Relaxed surfaces of Zn2Be3Te5 (Cmc21)

Miller indices refer to the conventional cell with roughly a = 4.1 Å, b = 35.8 Å, c = 6.8 Å. A slab's termination, or an adsorbate's site, needn't be the most stable one. Unless it was free, the lattice is the bulk crystal's, which may come from another functional.

A (010) slab (6 Be, 10 Te and 4 Zn atoms), relaxed in r2SCAN with the first 8 atoms held:
20
Lattice="4.1095 0 0 0 6.787 0 0 0 29.7239" pbc="T T F"
Be 0 0.03 12.233
Te 0 4.358 12.29
Te 0 0.93 14.523
Be 0 3.446 14.554
Be 2.055 0.061 15.641
Te 2.055 4.32 15.661
Te 2.055 0.927 17.936
Be 2.055 3.455 17.956
Te 0 0.596 6.916
Zn 0 2.928 7.774
Zn 2.055 0.095 8.442
Te 2.055 4.21 8.553
Te 2.055 0.753 11.042
Zn 2.055 3.363 11.045
Be 0 0.036 19.022
Te 0 4.309 19.086
Te 0 0.965 21.307
Be 0 3.48 21.43
Zn 2.055 6.412 22.041
Te 2.055 4.005 22.701

A (110) slab (18 Be, 30 Te and 12 Zn atoms), relaxed in r2SCAN:
60
Lattice="6.787 0 0 0 18.0297 0 0 0 25.9965" pbc="T T F"
Te 4.382 2.434 7.213
Te 1.007 4.731 7.169
Te 4.152 9.684 7.498
Be 6.655 2.757 7.791
Be 3.22 4.351 7.935
Te 0.762 12.476 8.158
Zn 6.509 10.148 8.357
Zn 3.19 11.803 8.583
Te 4.357 16.87 8.813
Te 1.013 1.124 9.135
Be 3.594 1.121 9.133
Zn 0.06 5.715 9.407
Be 6.606 17.105 9.422
Te 4.211 5.739 9.61
Zn 3.443 8.308 9.616
Te 0.822 8.246 9.736
Be 0.074 13.208 10.38
Te 4.388 13.289 10.359
Te 0.985 15.494 10.743
Be 3.516 15.582 10.683
Be 0.106 2.051 11.293
Te 4.381 2.077 11.281
Te 1.002 4.318 11.467
Be 3.469 4.355 11.544
Zn 0.041 9.305 12.033
Te 4.218 9.284 11.957
Te 0.816 11.825 12.296
Zn 3.443 11.779 12.305
Be 0.114 16.408 12.887
Te 4.376 16.413 12.857
Te 0.983 0.68 13.139
Be 3.507 0.685 13.11
Zn 0.049 5.314 13.692
Te 4.209 5.268 13.701
Te 0.824 7.809 14.039
Zn 3.435 7.788 13.964
Be 0.075 12.738 14.452
Te 4.396 12.775 14.529
Te 0.988 15.016 14.716
Be 3.499 15.042 14.703
Be 0.122 1.511 15.314
Te 4.379 1.599 15.253
Te 0.994 3.804 15.637
Be 3.467 3.885 15.617
Te 4.216 8.847 16.26
Zn 0.05 8.785 16.381
Te 0.818 11.354 16.386
Zn 3.453 11.378 16.589
Be 3.212 18.017 16.574
Be 0.201 15.972 16.863
Te 4.406 15.969 16.861
Te 0.963 0.223 17.183
Zn 6.584 5.29 17.413
Zn 3.115 6.945 17.64
Te 4.156 4.617 17.838
Be 6.614 12.742 18.062
Be 3.262 14.336 18.206
Te 0.758 7.409 18.498
Te 4.4 12.362 18.828
Te 0.988 14.659 18.783

A (010) slab (6 Be, 10 Te and 4 Zn atoms), relaxed in r2SCAN with the first 8 atoms held:
20
Lattice="4.1095 0 0 0 6.787 0 0 0 29.9395" pbc="T T F"
Be 0 0.052 11.651
Te 0 4.324 11.682
Te 0 0.964 13.915
Be 0 3.424 13.972
Te 2.055 4.169 15.129
Zn 2.055 6.781 15.201
Zn 2.055 3.395 17.649
Te 2.055 0.803 17.7
Te 0 0.893 7.068
Be 0 3.137 7.699
Be 2.055 0.154 8.218
Te 2.055 4.328 8.224
Te 2.055 0.917 10.558
Be 2.055 3.435 10.578
Te 0 4.167 19.043
Zn 0 6.752 19.038
Te 0 0.771 21.588
Zn 0 3.473 21.609
Be 2.055 6.419 22.141
Te 2.055 4.268 22.985

A (100) slab (30 Be, 50 Te and 20 Zn atoms), relaxed in r2SCAN:
100
Lattice="6.787 0 0 0 35.8244 0 0 0 22.479" pbc="T T F"
Te 0.764 8.464 6.733
Te 4.157 27.36 6.733
Te 4.406 13.389 6.896
Te 1.012 22.435 6.896
Te 4.163 5.605 7.034
Te 0.769 30.22 7.034
Te 0.986 1.163 7.164
Te 1.005 15.683 7.162
Te 4.398 20.142 7.162
Te 4.38 34.661 7.164
Zn 6.586 6.231 7.537
Zn 3.127 7.894 7.496
Zn 6.521 27.931 7.496
Zn 3.193 29.594 7.537
Be 6.622 13.698 7.675
Be 3.288 15.305 7.71
Be 6.682 20.52 7.71
Be 3.229 22.126 7.675
Be 3.26 0.819 7.775
Be 6.654 35.005 7.775
Zn 0.062 9.573 9.007
Zn 3.47 12.185 9.033
Zn 0.076 23.639 9.033
Zn 3.456 26.252 9.007
Te 1.006 4.559 9.131
Te 4.226 9.631 9.075
Te 0.833 26.193 9.075
Te 4.399 31.265 9.131
Be 0.122 2.254 9.178
Te 4.385 2.335 9.247
Be 3.481 4.646 9.172
Te 0.83 12.135 9.189
Be 0.145 16.723 9.206
Te 4.4 16.78 9.243
Te 1.006 19.044 9.243
Be 3.539 19.102 9.206
Te 4.223 23.69 9.189
Be 0.087 31.178 9.172
Te 0.991 33.49 9.247
Be 3.516 33.57 9.178
Te 0.982 1.17 11.24
Be 3.51 1.155 11.24
Zn 0.064 5.824 11.24
Te 4.217 5.794 11.24
Zn 3.452 8.342 11.24
Te 0.831 8.355 11.24
Be 0.085 13.3 11.24
Te 4.401 13.334 11.24
Te 0.999 15.601 11.24
Be 3.519 15.623 11.24
Be 0.125 20.201 11.24
Te 4.393 20.224 11.24
Te 1.008 22.491 11.24
Be 3.479 22.525 11.24
Zn 0.058 27.482 11.24
Te 4.225 27.469 11.24
Te 0.823 30.03 11.24
Zn 3.457 30 11.24
Be 0.117 34.67 11.24
Te 4.375 34.655 11.24
Te 4.385 2.335 13.232
Te 4.4 16.78 13.236
Te 1.006 19.044 13.236
Te 0.991 33.49 13.232
Be 0.122 2.254 13.301
Te 1.006 4.559 13.348
Be 3.481 4.646 13.307
Te 0.83 12.135 13.29
Be 0.145 16.723 13.273
Be 3.539 19.102 13.273
Te 4.223 23.69 13.29
Be 0.087 31.178 13.307
Te 4.399 31.265 13.348
Be 3.516 33.57 13.301
Te 4.226 9.631 13.404
Zn 3.47 12.185 13.446
Zn 0.076 23.639 13.446
Te 0.833 26.193 13.404
Zn 0.062 9.573 13.472
Zn 3.456 26.252 13.472
Be 3.26 0.819 14.704
Be 6.654 35.005 14.704
Be 6.622 13.698 14.804
Be 3.288 15.305 14.769
Be 6.682 20.52 14.769
Be 3.229 22.126 14.804
Zn 6.586 6.231 14.942
Zn 3.193 29.594 14.942
Zn 3.127 7.894 14.983
Zn 6.521 27.931 14.983
Te 0.986 1.163 15.315
Te 1.005 15.683 15.317
Te 4.398 20.142 15.317
Te 4.38 34.661 15.315
Te 4.163 5.605 15.445
Te 0.769 30.22 15.445
Te 4.406 13.389 15.583
Te 1.012 22.435 15.583
Te 0.764 8.464 15.746
Te 4.157 27.36 15.746

A (170) slab (24 Be, 40 Te and 16 Zn atoms), relaxed in r2SCAN with the first 28 atoms held:
80
Lattice="6.787 0 0 0 22.9723 0 0 0 27.1178" pbc="T T F"
Be 0.061 22.07 11.598
Te 4.32 22.085 11.611
Te 0.776 15.937 11.944
Zn 3.388 15.881 11.899
Be 0.052 3.037 12.126
Te 4.324 3.061 12.146
Te 0.93 19.911 12.5
Be 3.446 19.935 12.519
Te 4.169 7.035 12.701
Zn 6.781 7.092 12.747
Te 0.927 0.887 13.035
Be 3.455 0.903 13.047
Te 0.964 4.802 13.544
Te 4.196 11.359 13.539
Be 3.424 4.846 13.579
Zn 0.002 11.399 13.57
Te 0.803 9.04 14.311
Zn 3.395 9.001 14.28
Be 0.03 15.553 14.271
Te 4.358 15.597 14.306
Be 0.061 19.497 14.802
Te 4.32 19.512 14.815
Zn 3.388 13.308 15.103
Te 0.776 13.364 15.148
Be 0.052 0.464 15.331
Te 4.324 0.488 15.35
Te 0.93 17.338 15.704
Be 3.446 17.362 15.723
Te 4.069 16.806 6.677
Te 0.693 14.187 7.647
Zn 6.422 16.509 7.587
Te 4.314 20.885 7.643
Zn 3.081 14.953 8.119
Te 4.289 1.674 8.389
Be 6.484 20.616 8.434
Zn 3.503 18.585 8.536
Te 0.802 18.526 8.773
Te 4.285 5.599 8.936
Be 6.526 1.538 9.027
Te 0.956 22.461 9.302
Be 3.557 22.506 9.284
Te 4.054 9.591 9.358
Be 6.524 5.491 9.557
Te 0.953 3.435 9.835
Be 3.543 3.461 9.846
Zn 6.46 9.636 10.073
Zn 6.785 14.089 10.169
Te 0.972 7.402 10.252
Te 4.163 13.962 10.255
Be 3.482 7.418 10.353
Zn 3.407 11.503 11.008
Te 4.337 18.18 11.038
Te 0.793 11.72 11.08
Be 0.015 18.121 11.101
Te 4.176 4.442 15.891
Zn 0.033 4.661 16.037
Te 0.926 21.31 16.224
Be 3.44 21.327 16.199
Te 0.944 2.263 16.741
Be 3.419 2.255 16.827
Te 4.23 8.696 16.796
Zn 0.117 8.744 16.875
Zn 3.018 6.431 17.062
Be 0.088 12.974 17.49
Te 4.362 13.004 17.594
Zn 3.046 10.774 17.768
Te 0.656 6.375 17.911
Be 0.143 16.948 18.007
Te 4.341 16.982 18.021
Be 3.127 14.919 18.293
Te 0.643 10.785 18.463
Te 4.334 20.952 18.524
Be 0.149 20.89 18.564
Be 3.134 18.895 18.815
Zn 6.531 1.393 18.862
Te 0.887 14.803 18.912
Te 4.076 2.048 19.18
Be 3.12 22.862 19.364
Te 0.894 18.752 19.451
Te 0.933 22.55 20.193

A (1 15 0) slab (30 Be, 50 Te and 20 Zn atoms), relaxed in r2SCAN with the first 20 atoms held:
100
Lattice="6.787 0 0 0 35.6483 0 0 0 22.9829" pbc="T T F"
Te 0.964 21.807 11.26
Be 3.424 21.836 11.309
Te 4.169 24.194 11.277
Zn 6.781 24.23 11.34
Te 0.927 14.784 11.443
Be 0.052 17.117 11.368
Te 4.324 17.132 11.394
Te 0.803 29.039 11.435
Zn 3.395 29.013 11.391
Be 0.061 10.078 11.523
Te 4.32 10.088 11.54
Be 3.455 14.794 11.46
Te 4.196 31.481 11.548
Zn 3.388 0.641 11.643
Te 0.93 7.739 11.589
Be 3.446 7.755 11.615
Zn 0.002 31.506 11.591
Te 0.776 0.678 11.706
Be 0.03 3.036 11.674
Te 4.358 3.064 11.723
Te 0.705 0.577 7.035
Te 0.952 28.95 6.955
Te 4.104 3.375 7.093
Te 4.109 31.387 7.085
Te 0.932 21.756 7.289
Te 4.326 24.127 7.285
Te 4.351 10.339 7.376
Te 0.936 14.685 7.432
Te 4.326 17.058 7.377
Te 0.693 7.659 7.453
Zn 3.085 1.134 7.748
Be 3.139 29.332 7.732
Zn 6.551 31.068 7.737
Zn 6.472 2.777 7.833
Be 6.605 23.768 7.847
Be 3.206 22.127 7.887
Zn 3.14 8.178 7.976
Be 6.551 9.758 8.039
Be 3.211 15.072 8.017
Be 6.605 16.701 7.962
Be 3.412 25.337 9.205
Te 0.95 25.403 9.165
Te 4.171 27.727 9.192
Zn 0.022 27.885 9.153
Be 3.464 18.234 9.347
Be 0.062 20.631 9.285
Te 4.328 20.58 9.341
Zn 3.408 32.602 9.29
Te 0.933 18.297 9.357
Te 0.8 32.735 9.414
Te 4.185 35.139 9.419
Zn 0.024 35.268 9.376
Zn 3.438 4.176 9.501
Be 3.486 11.233 9.485
Te 0.938 11.252 9.513
Be 0.081 13.595 9.453
Te 4.332 13.566 9.513
Be 0.043 6.628 9.58
Te 0.787 4.249 9.671
Te 4.355 6.639 9.665
Te 0.961 18.233 13.318
Te 4.18 20.622 13.312
Be 3.436 18.244 13.403
Te 0.938 11.305 13.47
Be 3.475 11.276 13.53
Be 0.093 13.639 13.498
Te 4.331 13.62 13.47
Zn 0.045 20.696 13.482
Te 0.934 4.292 13.642
Be 0.07 6.637 13.636
Te 4.327 6.575 13.625
Zn 3.418 25.252 13.607
Te 0.792 25.381 13.564
Te 4.194 27.785 13.569
Be 3.456 4.24 13.698
Zn 0.014 27.918 13.693
Zn 3.415 32.634 13.829
Te 0.777 32.793 13.791
Te 4.344 35.117 13.818
Be 0.019 35.183 13.778
Be 3.158 15.114 14.944
Be 3.211 8.17 15.021
Be 6.604 9.8 14.966
Zn 6.533 16.693 15.007
Be 3.211 1.103 15.136
Be 6.6 2.745 15.096
Zn 3.078 22.094 15.15
Zn 6.478 23.737 15.235
Zn 3.157 29.452 15.246
Be 6.532 31.188 15.251
Te 4.087 17.213 15.53
Te 0.933 7.814 15.606
Te 4.33 10.187 15.551
Te 0.958 14.532 15.607
Te 0.933 0.744 15.698
Te 4.326 3.116 15.694
Te 0.711 21.496 15.89
Te 4.099 24.295 15.948
Te 0.716 29.132 15.898
Te 4.345 31.57 16.027

A (150) slab (18 Be, 30 Te and 12 Zn atoms), relaxed in r2SCAN:
60
Lattice="6.787 0 0 0 20.6494 0 0 0 22.8247" pbc="T T F"
Te 4.085 19.621 6.793
Te 4.084 15.148 7.008
Te 4.364 3.296 7.105
Te 4.345 7.191 7.313
Te 4.338 11.147 7.279
Zn 6.482 15.279 7.703
Zn 6.424 19.673 7.683
Be 6.543 3.196 7.907
Be 6.577 11.132 7.911
Be 6.583 7.162 7.969
Zn 3.546 17.443 8.182
Zn 3.567 1.091 8.271
Te 1.021 13.133 8.295
Te 0.877 17.49 8.315
Be 3.534 13.179 8.375
Te 0.862 1.158 8.515
Te 1.002 5.16 8.508
Be 3.603 5.179 8.463
Te 1 9.156 8.531
Be 3.595 9.173 8.506
Te 4.403 1.166 10.809
Te 4.38 5.139 10.823
Zn 0.064 13.217 10.799
Te 4.224 13.163 10.754
Te 4.239 17.538 10.753
Zn 0.061 17.562 10.847
Be 0.082 1.126 10.882
Be 0.114 5.132 10.864
Be 0.106 9.129 10.885
Te 4.383 9.146 10.852
Be 3.499 3.139 11.939
Be 3.475 11.142 11.943
Te 0.989 3.121 11.973
Te 0.987 7.129 12.002
Be 3.507 7.135 11.96
Te 1.01 11.101 12.015
Zn 3.455 15.355 11.977
Zn 3.457 19.7 12.025
Te 0.845 15.379 12.072
Te 0.831 19.754 12.071
Be 0.202 3.094 14.318
Te 4.393 3.112 14.294
Te 4.396 7.108 14.317
Te 4.255 11.11 14.309
Be 0.21 7.088 14.362
Te 4.271 15.427 14.509
Be 0.141 19.738 14.45
Te 4.415 19.784 14.53
Zn 0.173 11.176 14.554
Zn 0.153 15.474 14.642
Be 3.183 1.135 14.914
Be 3.189 5.106 14.856
Be 3.15 9.072 14.918
Zn 3.031 13.244 15.141
Zn 3.088 17.638 15.121
Te 0.945 1.121 15.546
Te 0.952 5.077 15.512
Te 0.971 8.972 15.719
Te 0.69 17.769 15.817
Te 0.691 13.296 16.032

A (130) slab (18 Be, 30 Te and 12 Zn atoms), relaxed in r2SCAN with the first 24 atoms held:
60
Lattice="6.787 0 0 0 18.9432 0 0 0 25.8369" pbc="T T F"
Te 0.927 2.413 10.929
Be 3.455 2.432 10.935
Be 0.03 15.295 11.016
Te 4.358 15.349 11.034
Te 4.196 11.101 11.746
Zn 0.002 11.149 11.762
Te 0.93 17.46 11.761
Be 3.446 17.489 11.771
Te 4.169 6.748 12.421
Zn 6.781 6.817 12.444
Te 0.776 13.532 12.582
Zn 3.388 13.464 12.559
Be 0.052 2.792 13.232
Te 4.324 2.821 13.242
Zn 3.395 9.132 13.241
Te 0.803 9.179 13.257
Te 0.964 4.932 13.969
Be 3.424 4.986 13.987
Be 0.061 17.849 14.068
Te 4.32 17.868 14.074
Te 0.927 1.076 14.815
Be 3.455 1.094 14.821
Be 0.03 13.958 14.902
Te 4.358 14.011 14.92
Te 4.331 16.71 6.933
Te 4.032 12.43 7.455
Be 6.537 16.794 7.764
Te 0.939 18.825 7.911
Zn 6.382 12.628 8.288
Be 3.219 18.266 8.309
Te 4.033 8.079 8.42
Zn 3.524 14.769 8.55
Te 0.816 14.869 8.714
Zn 6.434 8.327 9.072
Zn 3.514 10.541 9.227
Te 0.836 10.605 9.292
Te 4.279 4.134 9.365
Be 6.531 4.255 9.957
Te 0.965 6.295 9.986
Be 3.475 6.342 10.075
Be 0.072 0.222 10.176
Te 4.329 0.253 10.228
Te 0.945 16.113 15.587
Te 4.235 9.702 15.709
Be 3.463 16.171 15.66
Zn 0.122 9.77 15.774
Zn 3.081 12.002 15.934
Te 4.215 5.434 16.284
Zn 0.141 5.538 16.443
Te 0.662 12.236 16.558
Zn 2.992 7.681 16.712
Be 0.15 1.551 17.131
Te 4.35 1.556 17.106
Be 3.1 3.583 17.295
Te 0.642 7.883 17.539
Be 6.597 17.07 17.466
Te 4.324 16.534 17.923
Be 3.187 18.596 17.988
Te 0.916 3.652 18.085
Te 0.925 18.745 18.679

A (130) slab (36 Be, 60 Te and 24 Zn atoms), relaxed in r2SCAN:
120
Lattice="6.787 0 0 0 37.8865 0 0 0 26.6709" pbc="T T F"
Te 4.37 36.769 7.158
Te 4.367 32.91 7.697
Te 4.389 14.091 7.804
Be 6.632 36.9 7.848
Te 0.981 1.076 7.916
Te 4.091 9.779 8.223
Te 4.089 28.633 8.2
Be 3.26 0.562 8.376
Be 6.544 32.963 8.517
Be 6.589 14.141 8.659
Te 1.005 34.994 8.736
Be 3.595 35.002 8.675
Te 0.992 16.171 8.834
Zn 6.42 9.967 9.129
Zn 6.421 28.849 9.085
Te 4.097 5.416 9.185
Be 3.278 15.624 9.213
Te 4.09 24.291 9.241
Zn 3.553 12.101 9.333
Zn 3.57 30.979 9.273
Te 0.865 31.093 9.514
Te 0.858 12.201 9.599
Zn 6.503 5.638 9.865
Zn 6.486 24.549 9.911
Zn 3.543 7.875 9.962
Zn 3.552 26.763 9.974
Te 0.875 7.931 10.123
Te 0.882 26.832 10.11
Be 0.108 1.458 10.169
Te 4.374 1.544 10.25
Te 4.35 20.412 10.25
Te 0.997 3.644 10.884
Be 3.469 3.784 10.891
Be 6.597 20.508 10.882
Te 1.026 22.553 10.891
Be 3.536 22.615 10.949
Be 0.109 35.452 11.041
Te 4.376 35.46 10.992
Be 0.121 16.5 11.096
Te 4.377 16.545 11.139
Te 4.401 31.564 11.746
Te 4.394 12.646 11.82
Be 3.52 18.769 11.839
Be 0.077 31.531 11.837
Te 0.98 37.644 11.76
Be 3.507 37.644 11.759
Be 0.071 12.607 11.927
Te 0.982 18.682 11.895
Te 4.228 8.416 12.479
Te 4.239 27.347 12.482
Te 0.986 33.705 12.535
Be 3.502 33.724 12.49
Zn 0.048 8.444 12.603
Be 3.5 14.782 12.646
Zn 0.062 27.387 12.581
Te 0.983 14.772 12.654
Te 4.216 4.113 13.228
Zn 0.057 4.162 13.298
Te 4.226 23.047 13.289
Zn 0.067 23.108 13.337
Zn 3.46 29.71 13.334
Te 0.823 10.819 13.443
Zn 3.451 10.77 13.373
Te 0.832 29.77 13.382
Be 0.107 0.149 14.025
Te 4.377 0.159 14.017
Zn 3.442 6.487 14.068
Te 4.38 19.113 14.135
Zn 3.456 25.431 14.09
Te 0.834 6.516 14.192
Be 0.109 19.094 14.181
Te 0.846 25.471 14.189
Be 3.464 2.325 14.744
Be 3.471 21.287 14.834
Be 0.127 34.049 14.831
Te 4.376 34.135 14.776
Te 1.001 2.285 14.851
Be 0.113 15.174 14.912
Te 4.373 15.174 14.911
Te 1.007 21.254 14.925
Te 0.984 36.273 15.532
Be 3.502 17.366 15.629
Be 3.514 36.318 15.575
Te 0.982 17.357 15.679
Be 0.143 30.203 15.722
Be 0.075 11.148 15.78
Te 4.39 11.288 15.787
Te 4.419 30.265 15.78
Be 3.203 32.31 15.788
Te 0.981 13.387 16.421
Te 0.956 32.406 16.42
Te 4.269 7 16.548
Be 3.501 13.473 16.502
Te 4.275 25.986 16.561
Zn 0.149 7.057 16.709
Zn 0.159 26.055 16.697
Zn 3.11 9.293 16.806
Zn 3.093 28.269 16.76
Te 4.251 2.73 17.072
Te 4.258 21.724 17.157
Zn 0.159 2.831 17.337
Zn 0.177 21.838 17.398
Te 0.697 28.527 17.429
Zn 3.027 4.965 17.542
Te 0.704 9.516 17.486
Be 6.672 37.194 17.458
Zn 3.027 23.969 17.586
Te 4.386 36.647 17.837
Te 4.398 17.824 17.935
Be 3.196 0.791 18.011
Be 0.201 17.816 17.995
Be 3.15 19.855 18.154
Be 6.654 14.37 18.295
Te 0.697 5.152 18.448
Te 0.696 24.185 18.471
Te 4.375 13.856 18.755
Be 3.239 15.918 18.822
Te 0.995 0.84 18.867
Te 0.974 19.908 18.974
Te 0.976 16.049 19.513
